Relaxed structures: R-3m Y2C(0001) on P63/mmc Tm(0001)

1 cell of Y2C(0001) on 1 of Tm(0001), with [2-1-10] along [11-20]; the film is strained by −1.7% and −1.7% in the plane and +1.4% along its normal. The learned potential PET-MAD placed the film on the substrate, for up to three pairs of terminations. DFT then relaxed up to 6 Å on each side of the interface, with the rest of the substrate held and the rest of the film rigid, and the same atoms of each slab alone.

The interface (2 C, 5 Tm and 4 Y atoms), relaxed in r2SCAN+rVV10:
11
Lattice="3.5479 0 0 -1.7739 3.0725 0 0 0 38.4" pbc="T T F"
Tm 1.775 1.011 7.43
Tm 0 2.046 10.216
Tm 1.774 1.024 13.115
Tm 0.021 2.03 15.833
Tm 1.813 0.989 18.57
Y 0.082 1.982 21.791
C 1.855 0.958 23.16
Y -1.689 3.004 24.503
Y 1.992 0.87 27.921
C -1.56 2.916 29.312
Y 0.217 1.893 30.635

The strained slab of R-3m Y2C(0001) alone (2 C and 4 Y atoms), relaxed in r2SCAN+rVV10:
6
Lattice="3.5479 0 0 -1.7739 3.0725 0 0 0 22.4" pbc="T T F"
Y 0.154 1.914 6.871
C 1.933 0.886 8.125
Y -1.617 2.936 9.569
Y 1.928 0.864 12.905
C -1.624 2.91 14.296
Y 0.153 1.887 15.619
